Relaxed crystal structures

Fe2W2O9 (R-3c), relaxed in r2SCAN:
{"group": "R-3c", "cell": {"a": 4.955, "c": 39.729}, "sites": [["Fe", "12c", 0, 0, 0.3337], ["W", "12c", 0, 0, 0.0548], ["O", "36f", 0.323, 0.0043, 0.0274], ["O", "18e", 0.3903, 0, 0.25]]}

Cr2W2O9 (R-3c), relaxed in r2SCAN:
{"group": "R-3c", "cell": {"a": 4.889, "c": 39.633}, "sites": [["Cr", "12c", 0, 0, 0.3338], ["W", "12c", 0, 0, 0.0547], ["O", "36f", 0.3272, 0.0031, 0.0272], ["O", "18e", 0.3836, 0, 0.25]]}

V2W2O9 (R-3c), relaxed in r2SCAN:
{"group": "R-3c", "cell": {"a": 4.895, "c": 40.03}, "sites": [["V", "12c", 0, 0, 0.3335], ["W", "12c", 0, 0, 0.0554], ["O", "36f", 0.3251, 0.0015, 0.0271], ["O", "18e", 0.3826, 0, 0.25]]}

Cr2W2O9 (C2/c), relaxed in r2SCAN:
{"group": "C2/c", "cell": {"a": 21.712, "b": 4.822, "c": 5.471, "beta": 99.3}, "sites": [["Cr", "8f", 0.3012, 0.2382, 0.8748], ["W", "8f", 0.4184, 0.2486, 0.6025], ["O", "8f", 0.2757, 0.9295, 0.6604], ["O", "8f", 0.3417, 0.5855, 0.0932], ["O", "8f", 0.3906, 0.9325, 0.4297], ["O", "8f", 0.4432, 0.5651, 0.8605], ["O", "4e", 0, 0.3773, 0.25]]}

Cr2W2O9 (Pmmn), relaxed in r2SCAN:
{"group": "Pmmn", "origin": 2, "cell": {"a": 3.855, "b": 14.866, "c": 6.154}, "sites": [["Cr", "4e", 0.25, 0.966, 0.1732], ["W", "4e", 0.75, 0.1264, 0.2703], ["O", "4e", 0.75, 0.9945, 0.1479], ["O", "4e", 0.25, 0.1063, 0.261], ["O", "4e", 0.75, 0.1442, -0.028], ["O", "4e", 0.75, 0.0815, 0.5451], ["O", "2b", 0.75, 0.25, 0.3356]]}

V2W2O9 (R-3c), relaxed in HSE06:
{"group": "R-3c", "cell": {"a": 4.938, "c": 39.665}, "sites": [["V", "12c", 0, 0, 0.3339], ["W", "12c", 0, 0, 0.0548], ["O", "36f", 0.3217, 0.0037, 0.0274], ["O", "18e", 0.3931, 0, 0.25]]}

Mn2W2O9 (C2/c), relaxed in r2SCAN:
{"group": "C2/c", "cell": {"a": 8.345, "b": 5.07, "c": 14.411, "beta": 112.66}, "sites": [["Mn", "8f", 0.6676, 0.0013, 0.001], ["W", "8f", 0.1075, 0.0114, 0.1655], ["O", "8f", 0.0511, 0.3474, 0.078], ["O", "8f", 0.8941, 0.87, 0.085], ["O", "8f", 0.2241, 0.8813, 0.085], ["O", "8f", 0.1926, 0.7341, 0.2511], ["O", "4e", 0, 0.1538, 0.25]]}

Mn2W2O9 (Pmmn), relaxed in r2SCAN:
{"group": "Pmmn", "origin": 2, "cell": {"a": 3.794, "b": 15.761, "c": 6.037}, "sites": [["Mn", "4e", 0.25, 0.9529, 0.1539], ["W", "4e", 0.75, 0.1346, 0.2859], ["O", "4e", 0.75, 1.0108, 0.1518], ["O", "4e", 0.25, 0.1272, 0.2823], ["O", "4e", 0.75, 0.1531, 0.9814], ["O", "4e", 0.75, 0.0849, 0.5626], ["O", "2b", 0.75, 0.25, 0.3639]]}

Fe2W2O9 (P21/m), relaxed in r2SCAN:
{"group": "P2_1/m", "cell": {"a": 3.855, "b": 14.979, "c": 6.266, "beta": 90.81}, "sites": [["Fe", "4f", 0.2333, 0.0466, 0.3246], ["W", "4f", 0.3037, 0.1281, 0.7728], ["O", "2e", 0.2668, 0.25, 0.8443], ["O", "4f", 0.2336, 0.1508, 0.482], ["O", "4f", 0.236, 0.6165, 0.2341], ["O", "4f", 0.2455, 0.082, 0.0408], ["O", "4f", 0.2613, 0.5016, 0.6554]]}

Cr2W2O9 (P21/c), relaxed in r2SCAN:
{"group": "P2_1/c", "cell": {"a": 9.954, "b": 5.605, "c": 5.313, "beta": 94.52}, "sites": [["Cr", "4e", 0.0101, 0.1266, 0.2598], ["W", "4e", 0.3145, -0.0021, 0.9017], ["O", "4e", 0.1219, 0.0943, 0.9293], ["O", "4e", 0.0864, 0.6387, 0.9467], ["O", "4e", 0.3267, 0.29, 0.1606], ["O", "4e", 0.3114, 0.7693, 0.2223], ["O", "2b", 0.5, 0, 0]]}

V2W2Cl9 (P1), relaxed in r2SCAN:
{"group": "P1", "cell": {"a": 6.955, "b": 7.183, "c": 15.46, "alpha": 77.12, "beta": 86.36, "gamma": 64.5}, "sites": [["V", "1a", 0, 0, 0], ["V", "1a", 0.0001, 0.4998, 0.9997], ["V", "1a", 0.5004, 0.5003, 0.9998], ["V", "1a", 0.5, 0.9996, 0.9997], ["W", "1a", 0.1517, 0.0813, 0.5733], ["W", "1a", 0.1884, 0.7588, 0.5647], ["W", "1a", 0.7294, 0.241, 0.5609], ["W", "1a", 0.9616, 0.1439, 0.4184], ["Cl", "1a", 0.0013, 0.9044, 0.3292], ["Cl", "1a", 0.0238, 0.36, 0.2965], ["Cl", "1a", 0.0742, 0.6063, 0.6908], ["Cl", "1a", 0.1612, 0.2204, 0.9085], ["Cl", "1a", 0.1617, 0.7211, 0.9091], ["Cl", "1a", 0.3394, 0.2787, 0.0903], ["Cl", "1a", 0.3391, 0.7787, 0.0909], ["Cl", "1a", 0.3548, 0.9486, 0.4416], ["Cl", "1a", 0.4542, 0.1292, 0.6391], ["Cl", "1a", 0.5448, 0.5621, 0.6208], ["Cl", "1a", 0.5677, 0.3576, 0.4088], ["Cl", "1a", 0.6605, 0.2214, 0.9085], ["Cl", "1a", 0.6614, 0.7212, 0.9081], ["Cl", "1a", 0.8139, 0.9114, 0.5138], ["Cl", "1a", 0.8385, 0.2792, 0.0903], ["Cl", "1a", 0.8385, 0.7793, 0.0904], ["Cl", "1a", 0.9091, 0.4565, 0.4857], ["Cl", "1a", 0.9365, 0.1452, 0.7002]]}

Mn2W2O9 (C2/c), relaxed in r2SCAN:
{"group": "C2/c", "cell": {"a": 21.592, "b": 4.979, "c": 5.546, "beta": 98.02}, "sites": [["Mn", "8f", 0.3008, 0.2308, 0.8779], ["W", "8f", 0.4188, 0.2472, 0.6035], ["O", "8f", 0.2743, 0.9159, 0.6502], ["O", "8f", 0.342, 0.6052, 0.1164], ["O", "8f", 0.3912, 0.9404, 0.438], ["O", "8f", 0.4419, 0.5609, 0.8663], ["O", "4e", 0, 0.3704, 0.25]]}
